Relaxed structures from a DFT study of an O vacancy in amorphous In-Ga-Zn oxide (In:Ga:Zn = 5:1:6)

They can include metastable forms and reference structures, such as a clean host or a free molecule. Learned potentials proposed many of the starting structures, and made any amorphous part.

A periodic cell (Ga6In30O89Zn36, charge +2), relaxed in r2SCAN:
161
Lattice="12.7649 0 0 0 12.7649 0 0 0 12.7649" pbc="T T T"
In 11.469 0.327 0.023
O 3.476 0.862 0.026
O 5.308 10.983 0.017
Ga 5.109 0.066 0.133
Zn 3.163 6.61 0.051
O 3.035 4.439 0.247
Zn 7.025 7.873 0.222
Ga 1.941 12.624 0.28
O 5.182 6.8 0.531
O 8.594 6.847 0.459
Zn 10.322 7.745 0.486
O 5.588 2.9 0.622
O 9.258 12.379 0.602
Zn 3.645 2.696 0.726
Zn 5.927 4.901 0.676
Zn 9.03 2.467 0.911
O 9.665 4.341 0.988
O 0.06 4.804 0.959
O 11.033 2.032 1.219
O 10.014 9.5 1.533
Ga 11.377 3.85 1.571
O 2.209 6.66 1.758
O 0.563 9.257 1.831
O 4.01 9.333 1.841
Zn 1.945 4.549 1.904
In 0.17 7.018 1.868
O 6.675 8.855 1.932
O 5.418 0.176 1.991
O 2.184 12.027 2.004
O 11.787 12.318 2.049
Ga 5.127 7.76 2.111
Zn 6.251 2.1 2.211
O 10.857 6.662 2.243
O 8.098 1.621 2.318
O 6.805 5.341 2.324
In 8.822 5.789 2.339
In 5.689 10.771 2.34
Zn 8.707 12.547 2.529
O 2.936 2.514 2.625
Zn 8.496 9.216 2.803
In 11.793 10.437 2.795
In 3.507 0.492 2.97
In 2.39 10.111 3.002
In 11.549 1.235 3.261
O 11.679 3.404 3.349
O 7.64 11.016 3.28
Zn 2.794 6.718 3.66
O 4.784 7.035 3.714
O 8.695 7.501 3.803
O 2.084 4.909 3.897
O 4.146 11.19 3.886
O 6.274 2.805 4.004
O 8.889 4.204 3.954
Zn 6.819 4.694 4.099
O 0.24 7.241 4.056
O 9.663 0.619 4.187
Zn 8.374 2.249 4.24
In 10.849 7.43 4.227
O 0.708 10.57 4.213
O 10.812 9.546 4.35
O 2.662 8.552 4.495
O 0.303 1.045 4.66
Ga 10.544 3.991 4.701
In 2.779 3.052 4.752
O 3.751 1.094 4.928
Zn 0.802 8.775 5.093
Zn 0.568 5.311 5.166
O 11.313 5.556 5.16
Zn 7.368 11.059 5.245
In 4.555 8.321 5.37
Zn 0.528 12.071 5.416
In 5.718 1.758 5.705
O 7.055 5.684 5.792
In 8.073 7.545 5.836
O 6.562 9.017 5.824
In 4.107 11.922 5.925
O 6.165 12.442 5.921
O 10.626 2.668 5.959
O 1.194 3.444 6.027
Zn 9.856 12.684 5.972
Zn 12.516 2.105 6.162
O 4.401 3.345 6.315
O 10.105 7.851 6.337
O 7.651 2.492 6.357
O 8.899 10.928 6.383
O 11.617 11.911 6.445
Zn 5.251 5.112 6.461
O 4.085 6.615 6.462
In 10.851 9.889 6.467
O 2.053 11.887 6.672
O 0.311 9.127 6.95
O 4.178 9.904 6.854
Zn 11.111 6.256 7.026
Zn 7.868 4.406 7.159
O 0.327 5.734 7.177
O 9.635 5.152 7.575
O 4.152 0.605 7.726
In 2.2 9.96 7.727
Zn 10.528 3.338 7.806
In 6.035 9.398 7.933
Zn 0.467 7.432 8.008
O 9.509 0.16 8.075
In 1.084 3.928 8.111
In 8.092 1.637 8.22
O 12.244 2.541 8.184
O 6.115 4.511 8.192
Ga 2.305 0.168 8.301
O 8.061 9.008 8.434
Zn 11.491 12.305 8.396
In 4.274 2.788 8.476
In 3.735 6.565 8.489
O 2.235 8.019 8.642
O 10.736 10.402 8.623
In 8.655 11.021 8.639
O 2.97 4.62 8.652
O 2.148 1.939 8.829
Zn 5.467 12.722 8.932
O 5.448 7.726 8.956
O 6.271 1.708 9.139
O 9.104 3.144 9.11
O 11.536 7.054 9.085
O 6.356 11.107 9.131
O 2.779 11.321 9.226
O 0.427 12.6 9.215
Zn 9.973 5.732 9.419
In 6.394 5.571 9.924
In 11.268 8.911 9.932
In 0.28 1.755 10.207
O 8.303 6.355 10.173
Zn 8.18 8.269 10.212
Zn 1.223 11.264 10.407
O 0.783 3.827 10.454
O 4.414 6.018 10.541
O 0.473 9.376 10.456
O 4.41 3.046 10.551
Zn 1.847 7.995 10.567
Zn 9.99 2.855 10.8
O 8.457 11.345 10.845
O 11.111 1.335 10.938
In 2.869 4.432 10.878
Zn 4.973 7.941 10.908
O 10.606 4.81 11.066
Zn 6.529 10.802 11.151
In 6.316 2.578 11.313
O 1.681 6.241 11.308
O 9.778 8.728 11.349
O 6.655 8.821 11.365
O 6.277 0.431 11.58
In 12.561 5.411 11.632
O 6.939 4.614 11.72
O 3.319 8.396 11.748
Zn 8.277 0.3 11.788
O 8.415 2.206 11.839
Zn 8.826 5.296 11.995
O 11.629 11.04 12.078
O 0.694 0.817 12.187
O 1.948 10.928 12.239
In 9.64 10.527 12.46
O 12.193 7.521 12.609
In 0.249 9.581 12.585
Zn 3.634 9.97 12.734

A periodic cell (Ga6In30O89Zn36, charge +2), relaxed in HSE06:
161
Lattice="12.7649 0 0 0 12.7649 0 0 0 12.7649" pbc="T T T"
In 11.482 0.337 0.033
O 3.471 0.864 0.015
O 5.295 10.989 0.005
Ga 5.094 0.064 0.125
Zn 3.155 6.602 0.051
O 3.023 4.433 0.239
Zn 7.01 7.852 0.238
Ga 1.946 12.623 0.281
O 8.603 6.851 0.454
Zn 10.327 7.761 0.486
O 5.585 2.904 0.628
O 5.173 6.801 0.555
O 9.27 12.384 0.588
Zn 3.645 2.696 0.74
Zn 5.935 4.901 0.686
Zn 9.042 2.462 0.899
O 9.68 4.337 0.989
O 0.054 4.795 0.965
O 11.042 2.026 1.232
O 10.007 9.519 1.518
Ga 11.38 3.838 1.579
O 2.191 6.659 1.756
O 0.555 9.27 1.828
O 3.999 9.357 1.847
Zn 1.939 4.564 1.905
In 0.164 7.038 1.869
O 6.649 8.873 1.927
O 5.399 0.17 1.982
O 2.201 12.039 2.005
Ga 5.106 7.785 2.114
O 11.758 12.317 2.066
Zn 6.254 2.08 2.208
O 10.861 6.667 2.245
O 8.101 1.617 2.301
O 6.835 5.34 2.32
In 8.839 5.787 2.321
In 5.674 10.783 2.336
Zn 8.715 12.547 2.515
O 2.96 2.509 2.645
Zn 8.477 9.223 2.765
In 11.808 10.443 2.797
In 3.51 0.495 2.984
In 2.4 10.133 3.015
In 11.541 1.231 3.272
O 7.619 11.023 3.27
O 11.681 3.393 3.352
Zn 2.784 6.732 3.654
O 4.771 7.064 3.715
O 8.702 7.512 3.769
O 8.911 4.202 3.942
O 2.101 4.909 3.903
O 4.147 11.208 3.889
O 6.291 2.785 4.006
O 0.239 7.243 4.043
Zn 6.846 4.672 4.083
O 9.658 0.623 4.188
Zn 8.382 2.248 4.219
In 10.849 7.429 4.216
O 0.721 10.587 4.197
O 10.869 9.53 4.354
O 2.663 8.568 4.498
O 0.276 1.029 4.666
Ga 10.556 3.998 4.698
In 2.807 3.063 4.757
O 3.761 1.104 4.933
Zn 0.788 8.792 5.071
Zn 0.579 5.312 5.173
O 11.316 5.567 5.152
Zn 7.356 11.08 5.237
In 4.538 8.31 5.39
Zn 0.519 12.062 5.431
In 5.731 1.762 5.708
O 7.066 5.673 5.774
In 8.048 7.53 5.767
O 6.546 8.984 5.84
In 4.101 11.933 5.932
O 6.147 12.454 5.917
O 10.645 2.681 5.952
O 1.23 3.439 6.03
Zn 9.849 12.677 5.975
Zn 12.534 2.127 6.152
O 4.42 3.331 6.336
O 10.06 7.852 6.301
O 7.651 2.484 6.37
O 8.883 10.926 6.374
O 11.598 11.883 6.443
Zn 5.271 5.109 6.492
O 4.099 6.609 6.482
In 10.809 9.88 6.458
O 2.058 11.885 6.675
O 4.18 9.908 6.849
O 0.337 9.129 6.94
Zn 11.094 6.269 7.014
Zn 7.888 4.412 7.159
O 0.331 5.723 7.175
O 9.657 5.138 7.589
O 4.141 0.585 7.747
In 2.211 9.948 7.717
Zn 10.546 3.33 7.803
In 6.041 9.392 7.935
Zn 0.477 7.43 7.983
O 9.473 0.146 8.084
In 1.095 3.93 8.107
In 8.085 1.644 8.226
O 12.272 2.557 8.187
O 6.158 4.538 8.2
Ga 2.297 0.148 8.31
Zn 11.488 12.276 8.386
In 4.247 2.757 8.482
In 3.732 6.563 8.498
O 8.051 9.033 8.466
O 2.236 8.011 8.647
O 10.721 10.388 8.609
O 2.973 4.615 8.655
In 8.646 11.022 8.65
O 2.152 1.92 8.838
Zn 5.472 12.724 8.947
O 11.513 7.085 9.022
O 5.418 7.749 8.957
O 6.271 1.708 9.137
O 9.127 3.12 9.101
O 6.345 11.1 9.131
O 2.743 11.294 9.222
O 0.414 12.606 9.219
Zn 9.977 5.744 9.425
In 6.396 5.563 9.935
In 11.266 8.907 9.911
In 0.287 1.755 10.209
O 8.297 6.352 10.178
Zn 8.179 8.268 10.23
Zn 1.197 11.255 10.412
O 4.421 3.06 10.537
O 0.803 3.812 10.467
O 4.422 6.014 10.531
O 0.45 9.364 10.474
Zn 1.841 7.992 10.57
Zn 9.991 2.851 10.797
In 2.877 4.429 10.875
Zn 4.961 7.942 10.902
O 8.446 11.337 10.854
O 11.137 1.355 10.963
O 10.628 4.824 11.067
Zn 6.527 10.774 11.148
In 6.308 2.583 11.325
O 1.672 6.226 11.298
O 9.801 8.749 11.339
O 6.648 8.801 11.379
O 6.269 0.453 11.593
O 6.935 4.611 11.72
In 12.582 5.373 11.655
Zn 8.258 0.299 11.8
O 8.41 2.21 11.831
O 3.311 8.388 11.756
Zn 8.832 5.302 11.991
O 11.64 11.057 12.096
O 0.698 0.811 12.193
O 1.933 10.927 12.247
In 9.66 10.543 12.446
O 12.206 7.525 12.627
In 0.234 9.584 12.591
Zn 3.619 9.971 12.732

A periodic cell (Ga6In30O89Zn36, charge +2), relaxed in r2SCAN:
161
Lattice="12.7649 0 0 0 12.7649 0 0 0 12.7649" pbc="T T T"
In 11.457 0.266 0.095
O 5.466 11.031 0.136
Ga 5.244 0.155 0.173
O 3.417 0.685 0.191
O 3.388 4.335 0.208
Zn 7.045 8.069 0.212
O 5.659 2.07 0.36
Ga 1.805 12.594 0.409
O 8.525 6.853 0.493
Zn 10.285 7.715 0.516
O 9.289 12.408 0.531
O 5.288 6.947 0.647
Zn 3.443 7.68 0.827
Zn 9.003 2.387 0.864
O 0.017 4.807 0.894
O 9.604 4.289 0.961
O 11.01 2.01 1.214
Ga 11.363 3.831 1.533
O 10.015 9.485 1.534
O 3.776 9.487 1.68
O 2.249 6.541 1.788
Zn 2.337 4.481 1.94
In 0.178 6.892 1.888
O 0.544 9.185 1.857
O 5.359 0.059 2.142
O 6.762 8.745 2.062
O 11.831 12.286 2.081
Zn 6.22 2.05 2.181
O 2.09 12.117 2.181
O 8.082 1.607 2.316
O 10.832 6.613 2.266
In 8.865 5.747 2.351
Ga 5.938 7.073 2.42
In 5.624 10.613 2.362
O 6.812 5.477 2.509
Zn 8.648 12.52 2.481
O 2.83 2.721 2.729
In 3.467 0.764 2.769
In 11.787 10.385 2.807
Zn 8.576 9.238 2.918
In 2.363 10.141 3.058
In 11.55 1.227 3.268
O 11.649 3.396 3.325
O 7.641 11.003 3.252
Zn 2.849 6.71 3.742
O 4.779 7.117 3.764
O 6.205 2.854 3.905
O 8.897 4.165 3.936
O 8.67 7.474 3.889
O 2.105 4.977 4.053
O 0.166 7.218 4.064
O 4.337 10.668 4.146
O 9.665 0.594 4.157
Zn 8.39 2.202 4.224
Zn 6.92 4.639 4.239
In 10.811 7.391 4.262
O 10.718 9.529 4.322
O 0.657 10.539 4.256
O 2.569 8.508 4.489
O 0.268 1.071 4.705
Ga 10.552 3.966 4.705
O 3.729 1.021 4.838
In 2.698 3.059 4.833
Zn 0.766 8.724 5.126
Zn 0.561 5.351 5.229
O 11.296 5.52 5.221
In 4.533 8.601 5.231
Zn 7.319 11.049 5.216
Zn 0.537 12.085 5.409
In 5.661 1.783 5.596
O 6.564 9.087 5.843
O 7.087 5.708 5.879
In 4.146 11.925 5.944
O 6.195 12.514 5.877
Zn 9.849 12.615 5.915
O 10.582 2.659 5.982
In 8.074 7.616 5.966
O 1.126 3.439 6.116
Zn 12.463 2.099 6.224
O 7.6 2.539 6.248
O 4.364 3.357 6.299
O 8.898 10.869 6.325
Zn 5.204 5.184 6.403
O 4.167 6.782 6.412
O 10.146 7.84 6.373
O 11.614 11.891 6.435
In 10.885 9.864 6.452
O 2.047 11.901 6.679
O 0.284 9.107 6.983
O 4.139 9.929 6.95
Zn 11.104 6.236 7.077
Zn 7.831 4.402 7.227
O 0.317 5.756 7.259
O 9.601 5.17 7.664
O 4.157 0.545 7.797
Zn 10.452 3.348 7.822
In 2.156 9.989 7.754
In 5.971 9.355 7.946
O 9.458 0.125 8.009
In 8.003 1.556 8.044
Zn 0.439 7.443 8.134
In 1.048 3.931 8.187
O 6.007 4.52 8.168
Ga 2.308 0.18 8.303
O 12.161 2.564 8.264
O 8.023 8.864 8.346
In 3.682 6.626 8.381
Zn 11.435 12.287 8.374
In 4.229 2.788 8.481
In 8.597 10.949 8.521
O 10.692 10.388 8.605
O 2.978 4.683 8.689
O 2.224 8.067 8.693
O 2.123 1.967 8.772
O 6.222 1.807 9.036
O 8.966 3.052 9.044
O 5.402 7.668 9.019
O 6.428 11.116 8.991
O 11.485 7.087 9.159
O 0.339 12.631 9.243
Zn 5.371 12.738 9.205
O 2.687 11.347 9.28
Zn 9.927 5.829 9.473
In 6.368 5.583 9.858
In 11.244 8.967 9.978
In 0.16 1.739 10.232
Zn 8.144 8.28 10.192
O 8.234 6.347 10.27
O 0.746 3.764 10.51
O 0.46 9.382 10.49
Zn 1.126 11.3 10.45
Zn 9.94 2.923 10.722
O 4.277 2.991 10.65
Zn 1.904 8.051 10.651
O 8.556 11.367 10.746
O 4.504 6.006 10.77
In 2.785 4.63 10.884
Zn 4.966 7.979 10.948
O 10.91 1.238 10.963
O 1.485 6.261 11.02
In 6.393 2.418 11.124
O 10.514 4.793 11.06
Zn 6.585 10.977 11.118
O 5.913 0.186 11.161
O 6.653 8.943 11.329
Zn 8.917 0.361 11.37
O 9.722 8.717 11.356
In 12.464 5.44 11.606
O 6.775 4.494 11.687
O 8.402 2.135 11.771
O 3.358 8.574 11.787
Zn 8.665 5.272 12.058
O 11.598 10.993 12.08
O 0.632 0.828 12.219
O 1.848 10.964 12.288
In 9.591 10.505 12.479
Zn 3.751 2.514 12.596
Zn 5.181 5.175 12.642
O 12.15 7.489 12.647
In 0.213 9.53 12.624
Zn 3.676 10.296 12.625

A periodic cell (Ga6In30O89Zn36, charge +2), relaxed in HSE06:
161
Lattice="12.7649 0 0 0 12.7649 0 0 0 12.7649" pbc="T T T"
In 11.47 0.277 0.118
O 3.409 0.68 0.144
O 5.447 11.039 0.147
Ga 5.221 0.156 0.165
O 3.376 4.329 0.195
Zn 7.025 8.05 0.221
O 5.648 2.066 0.354
Ga 1.811 12.593 0.396
O 8.531 6.859 0.491
Zn 10.294 7.725 0.521
O 9.309 12.406 0.523
O 5.28 6.931 0.664
Zn 3.441 7.678 0.834
Zn 9.005 2.383 0.857
O 12.763 4.804 0.902
O 9.603 4.289 0.965
O 11.008 2.009 1.229
Ga 11.354 3.826 1.543
O 10.01 9.501 1.523
O 3.766 9.49 1.686
O 2.239 6.537 1.794
In 0.176 6.896 1.887
O 0.534 9.195 1.852
Zn 2.358 4.481 1.952
O 5.317 0.067 2.139
O 6.732 8.75 2.058
O 11.799 12.292 2.106
Zn 6.215 2.006 2.183
O 2.105 12.124 2.167
O 8.079 1.593 2.299
In 8.871 5.751 2.337
O 10.83 6.613 2.267
Ga 5.928 7.076 2.432
In 5.606 10.623 2.356
O 6.829 5.502 2.521
Zn 8.659 12.514 2.472
In 3.446 0.767 2.797
O 2.861 2.728 2.759
In 11.808 10.395 2.809
Zn 8.547 9.241 2.865
In 2.378 10.152 3.065
O 7.621 11.005 3.24
In 11.533 1.23 3.284
O 11.642 3.391 3.328
Zn 2.841 6.726 3.745
O 4.775 7.134 3.772
O 6.229 2.827 3.912
O 8.91 4.165 3.925
O 8.682 7.494 3.853
O 0.168 7.215 4.047
O 2.128 4.981 4.072
O 4.339 10.672 4.145
O 9.655 0.604 4.165
Zn 8.385 2.203 4.201
Zn 6.937 4.62 4.224
In 10.817 7.396 4.247
O 0.683 10.56 4.236
O 10.795 9.516 4.335
O 2.572 8.524 4.498
O 0.239 1.056 4.708
Ga 10.557 3.979 4.704
O 3.736 1.028 4.85
In 2.735 3.083 4.851
Zn 0.75 8.743 5.095
Zn 0.568 5.352 5.236
O 11.293 5.537 5.211
In 4.526 8.597 5.244
Zn 7.31 11.053 5.212
Zn 0.531 12.079 5.422
In 5.671 1.78 5.603
O 7.095 5.704 5.857
In 8.057 7.599 5.89
O 6.558 9.061 5.859
In 4.144 11.927 5.946
O 6.176 12.515 5.867
Zn 9.844 12.609 5.921
O 10.602 2.679 5.978
O 1.162 3.43 6.123
Zn 12.479 2.12 6.214
O 7.597 2.53 6.269
O 4.386 3.346 6.318
O 10.101 7.844 6.341
O 8.888 10.87 6.323
Zn 5.223 5.19 6.432
O 4.173 6.78 6.425
O 11.601 11.87 6.436
In 10.857 9.856 6.451
O 2.059 11.899 6.678
O 4.147 9.93 6.949
O 0.298 9.111 6.967
Zn 11.082 6.249 7.066
Zn 7.844 4.41 7.218
O 0.317 5.739 7.256
O 9.613 5.157 7.672
In 2.164 9.981 7.737
O 4.159 0.534 7.815
Zn 10.472 3.343 7.82
O 9.426 0.119 8.019
In 5.982 9.351 7.954
In 8.004 1.573 8.061
Zn 0.444 7.44 8.099
In 1.061 3.926 8.186
O 6.043 4.542 8.174
Ga 2.313 0.168 8.306
O 12.186 2.577 8.274
In 3.675 6.633 8.378
O 8.018 8.901 8.394
Zn 11.435 12.267 8.368
In 4.217 2.767 8.488
In 8.592 10.953 8.528
O 10.685 10.379 8.595
O 2.983 4.69 8.688
O 2.22 8.064 8.69
O 2.136 1.957 8.766
O 6.227 1.814 9.047
O 8.996 3.037 9.045
O 5.378 7.681 9.018
O 6.426 11.114 8.989
O 11.457 7.11 9.087
Zn 5.386 12.739 9.212
O 2.652 11.326 9.267
O 0.328 12.642 9.254
Zn 9.924 5.83 9.476
In 6.366 5.579 9.868
In 11.239 8.954 9.949
In 0.159 1.737 10.239
Zn 8.141 8.287 10.221
O 8.225 6.349 10.273
Zn 1.104 11.288 10.448
O 0.765 3.744 10.523
O 0.432 9.368 10.506
O 4.282 3.003 10.637
Zn 1.886 8.038 10.647
Zn 9.944 2.926 10.73
O 4.51 6.005 10.768
O 8.561 11.364 10.755
In 2.789 4.634 10.874
Zn 4.952 7.984 10.942
O 10.923 1.249 10.99
O 1.468 6.241 11.003
In 6.391 2.411 11.132
O 10.533 4.804 11.061
Zn 6.592 10.979 11.125
O 5.918 0.183 11.168
O 6.639 8.941 11.346
Zn 8.944 0.363 11.376
O 9.752 8.732 11.352
In 12.481 5.404 11.63
O 6.77 4.487 11.678
O 8.396 2.135 11.763
O 3.341 8.561 11.791
Zn 8.66 5.279 12.056
O 11.618 11.015 12.107
O 0.629 0.834 12.233
O 1.835 10.96 12.287
In 9.624 10.517 12.466
Zn 3.748 2.51 12.571
Zn 5.171 5.17 12.632
In 0.201 9.53 12.628
Zn 3.659 10.284 12.628
O 12.167 7.485 12.663

A periodic cell (Ga6In30O89Zn36, charge +2), relaxed in r2SCAN:
161
Lattice="12.7649 0 0 0 12.7649 0 0 0 12.7649" pbc="T T T"
Ga 5.163 0.023 0.153
Zn 6.974 7.891 0.171
O 3.252 4.367 0.279
Ga 1.877 12.647 0.302
Zn 5.443 4.787 0.408
Zn 10.257 7.714 0.437
O 8.53 6.807 0.465
O 5.566 2.781 0.597
O 5.266 6.743 0.647
Zn 3.471 7.552 0.648
O 9.22 12.349 0.551
Zn 3.589 2.541 0.715
Zn 9.014 2.43 0.875
O 0.062 4.807 0.899
O 9.66 4.305 0.962
O 11.014 2.004 1.173
Ga 11.399 3.811 1.514
O 9.983 9.474 1.481
O 3.802 9.397 1.637
O 2.173 6.707 1.731
Zn 2.019 4.658 1.762
In 0.118 7.003 1.816
O 0.493 9.234 1.79
O 5.437 0.073 1.999
O 6.709 8.659 2.022
O 2.098 12.054 2.025
O 11.759 12.28 1.995
Zn 6.227 2.037 2.206
O 10.826 6.648 2.224
O 8.085 1.581 2.281
In 8.863 5.727 2.325
In 5.597 10.532 2.288
O 6.781 5.391 2.448
Ga 5.884 7.004 2.417
Zn 8.618 12.486 2.471
O 3 2.399 2.62
Zn 8.542 9.185 2.834
In 11.737 10.409 2.768
In 2.319 10.092 2.943
In 3.547 0.39 2.975
In 11.527 1.189 3.216
O 7.576 10.941 3.215
O 11.669 3.36 3.299
Zn 2.784 6.702 3.633
O 2.076 4.877 3.79
O 4.753 6.951 3.785
O 8.663 7.43 3.827
O 8.89 4.138 3.903
O 4.122 11.09 3.865
O 6.293 2.744 3.995
O 0.21 7.213 4.02
O 9.639 0.549 4.141
Zn 8.374 2.155 4.221
Zn 6.912 4.578 4.213
In 10.83 7.391 4.221
O 0.646 10.519 4.191
O 10.7 9.519 4.289
O 2.64 8.525 4.444
O 0.267 1.017 4.635
In 2.765 3.015 4.682
Ga 10.548 3.94 4.661
O 3.744 1.036 4.929
Zn 0.571 5.278 5.112
O 11.305 5.505 5.129
Zn 0.8 8.726 5.077
Zn 7.343 11.026 5.184
In 4.516 8.319 5.347
Zn 0.513 12.044 5.38
In 5.685 1.726 5.711
O 7.064 5.668 5.838
O 6.538 8.992 5.776
O 10.604 2.62 5.918
In 8.081 7.541 5.896
In 4.096 11.881 5.904
O 6.157 12.403 5.904
Zn 9.841 12.638 5.933
O 1.194 3.443 5.978
Zn 12.516 2.098 6.132
O 7.627 2.459 6.342
O 4.373 3.334 6.271
O 10.134 7.818 6.326
O 8.878 10.879 6.334
Zn 5.215 5.109 6.431
O 4.044 6.609 6.443
In 10.856 9.857 6.427
O 11.603 11.873 6.416
O 2.029 11.863 6.647
O 4.143 9.887 6.831
O 0.291 9.089 6.925
Zn 11.129 6.207 7.005
O 0.333 5.728 7.143
Zn 7.849 4.366 7.205
O 9.627 5.136 7.555
O 4.145 0.584 7.699
In 2.165 9.949 7.716
Zn 10.508 3.312 7.764
In 6.014 9.392 7.87
O 9.492 0.12 8.024
Zn 0.463 7.402 8.03
O 12.236 2.549 8.143
In 1.087 3.921 8.093
In 8.066 1.581 8.192
O 6.066 4.466 8.165
Ga 2.297 0.159 8.264
O 8.044 8.938 8.345
Zn 11.465 12.283 8.368
In 4.236 2.801 8.472
In 3.694 6.567 8.462
O 2.217 8.034 8.648
O 10.722 10.365 8.589
In 8.645 10.969 8.575
O 2.956 4.625 8.655
O 2.14 1.931 8.776
O 5.421 7.731 8.886
Zn 5.449 12.695 8.903
O 6.249 1.681 9.126
O 9.066 3.115 9.052
O 11.518 7.011 9.085
O 6.361 11.083 9.076
O 2.75 11.318 9.21
O 0.399 12.607 9.182
Zn 9.934 5.712 9.4
In 6.342 5.509 9.902
In 11.253 8.88 9.91
Zn 8.149 8.217 10.139
In 0.267 1.754 10.19
O 8.247 6.301 10.156
O 0.457 9.361 10.435
Zn 1.166 11.262 10.364
O 4.399 3.113 10.541
O 0.782 3.787 10.453
O 4.413 6.065 10.519
Zn 1.86 7.989 10.603
Zn 9.964 2.837 10.749
Zn 4.955 7.971 10.805
O 8.461 11.329 10.773
O 11.079 1.308 10.88
In 2.865 4.554 10.94
O 10.539 4.782 11.046
O 1.556 6.226 11.129
Zn 6.542 10.796 11.096
In 6.287 2.521 11.275
O 9.728 8.693 11.297
O 6.65 8.805 11.309
O 6.272 0.378 11.541
In 12.5 5.405 11.543
Zn 8.281 0.282 11.72
O 6.843 4.573 11.715
O 3.362 8.528 11.694
O 8.396 2.19 11.798
Zn 8.733 5.257 11.99
O 11.577 11.03 12.002
O 0.66 0.871 12.203
O 1.838 10.978 12.205
In 9.6 10.497 12.409
O 12.127 7.515 12.573
In 0.181 9.576 12.552
Zn 3.585 10.21 12.586
In 11.432 0.305 12.736
O 3.487 0.741 12.741
O 5.382 10.934 12.755

A periodic cell (Ga6In30O89Zn36, charge +2), relaxed in HSE06:
161
Lattice="12.7649 0 0 0 12.7649 0 0 0 12.7649" pbc="T T T"
Ga 5.148 0.025 0.147
Zn 6.96 7.868 0.185
O 3.235 4.359 0.26
Ga 1.883 12.642 0.3
Zn 5.393 4.786 0.358
Zn 10.267 7.729 0.439
O 8.54 6.81 0.459
O 9.23 12.353 0.541
O 5.556 2.785 0.591
Zn 3.585 2.538 0.726
O 5.258 6.73 0.673
Zn 3.475 7.564 0.671
Zn 9.024 2.428 0.864
O 0.055 4.798 0.904
O 9.67 4.305 0.966
O 11.019 2.001 1.186
Ga 11.397 3.804 1.525
O 9.977 9.491 1.47
O 3.797 9.414 1.643
O 2.16 6.71 1.733
Zn 2.013 4.672 1.76
In 0.116 7.025 1.821
O 0.49 9.25 1.788
O 5.418 0.073 1.989
O 6.682 8.665 2.021
O 2.117 12.062 2.022
O 11.735 12.283 2.013
Zn 6.226 2.033 2.197
O 10.831 6.653 2.227
O 8.081 1.577 2.261
In 8.879 5.732 2.311
In 5.583 10.543 2.282
Ga 5.885 7.002 2.434
O 6.815 5.423 2.478
Zn 8.621 12.486 2.458
O 3.019 2.397 2.636
Zn 8.517 9.19 2.789
In 11.76 10.42 2.774
In 3.548 0.394 2.986
In 2.334 10.11 2.953
In 11.517 1.188 3.228
O 7.556 10.944 3.205
O 11.669 3.353 3.302
Zn 2.781 6.715 3.631
O 2.095 4.876 3.796
O 4.749 6.97 3.793
O 8.677 7.451 3.798
O 8.912 4.137 3.891
O 4.125 11.109 3.863
O 6.309 2.734 3.994
O 0.21 7.217 4.008
O 9.632 0.556 4.142
Zn 8.379 2.159 4.191
Zn 6.941 4.566 4.21
In 10.835 7.397 4.211
O 0.67 10.537 4.176
O 10.769 9.51 4.301
O 2.648 8.539 4.451
O 0.239 1 4.639
In 2.791 3.027 4.686
Ga 10.56 3.951 4.661
O 3.755 1.044 4.93
Zn 0.58 5.279 5.117
O 11.306 5.522 5.12
Zn 0.793 8.743 5.056
Zn 7.334 11.039 5.179
In 4.506 8.305 5.371
Zn 0.507 12.035 5.394
In 5.697 1.729 5.704
O 7.079 5.662 5.832
In 8.065 7.527 5.831
O 6.529 8.959 5.801
O 10.622 2.636 5.913
In 4.094 11.89 5.907
O 6.143 12.413 5.894
Zn 9.835 12.625 5.933
O 1.224 3.436 5.975
Zn 12.529 2.114 6.122
O 4.392 3.32 6.286
O 10.094 7.822 6.298
O 8.867 10.875 6.33
O 7.622 2.454 6.354
In 10.826 9.849 6.425
O 11.588 11.85 6.416
Zn 5.233 5.105 6.462
O 4.057 6.6 6.464
O 2.039 11.86 6.648
O 4.151 9.891 6.828
O 0.314 9.092 6.916
Zn 11.114 6.22 6.995
O 0.335 5.716 7.14
Zn 7.868 4.368 7.21
O 9.649 5.121 7.57
O 4.138 0.568 7.717
In 2.179 9.938 7.705
Zn 10.525 3.304 7.762
In 6.02 9.385 7.882
O 9.458 0.107 8.035
Zn 0.471 7.401 8.007
O 12.259 2.561 8.146
In 1.095 3.918 8.084
In 8.06 1.586 8.193
O 6.098 4.48 8.174
Ga 2.293 0.143 8.27
O 8.035 8.971 8.394
Zn 11.464 12.259 8.361
In 4.216 2.778 8.473
In 3.685 6.564 8.47
O 2.955 4.618 8.648
O 10.712 10.355 8.58
In 8.64 10.971 8.588
O 2.218 8.03 8.651
O 2.142 1.915 8.775
O 5.392 7.745 8.889
Zn 5.45 12.699 8.919
O 9.084 3.091 9.043
O 11.492 7.046 9.022
O 6.255 1.679 9.129
O 6.347 11.078 9.08
O 2.721 11.295 9.204
O 0.39 12.61 9.187
Zn 9.94 5.726 9.405
In 6.343 5.51 9.901
In 11.252 8.878 9.892
In 0.272 1.747 10.191
O 8.242 6.301 10.16
Zn 8.15 8.22 10.17
Zn 1.148 11.251 10.366
O 4.401 3.115 10.524
O 0.798 3.76 10.47
O 4.416 6.053 10.508
O 0.435 9.351 10.454
Zn 1.845 7.978 10.606
Zn 9.963 2.831 10.745
Zn 4.935 7.969 10.802
O 8.452 11.319 10.786
O 11.101 1.324 10.905
In 2.861 4.543 10.923
O 10.557 4.792 11.045
O 1.533 6.2 11.085
Zn 6.541 10.773 11.097
In 6.279 2.521 11.274
O 9.756 8.714 11.296
O 6.633 8.786 11.327
O 6.264 0.394 11.552
In 12.517 5.358 11.567
Zn 8.263 0.282 11.735
O 6.828 4.57 11.701
O 3.345 8.513 11.706
O 8.388 2.196 11.79
Zn 8.729 5.262 11.985
O 11.59 11.05 12.024
O 0.663 0.866 12.211
O 1.829 10.976 12.209
In 9.623 10.515 12.402
O 12.145 7.522 12.595
In 0.169 9.581 12.559
Zn 3.573 10.201 12.583
In 11.447 0.317 12.749
O 3.48 0.743 12.729
O 5.366 10.942 12.748
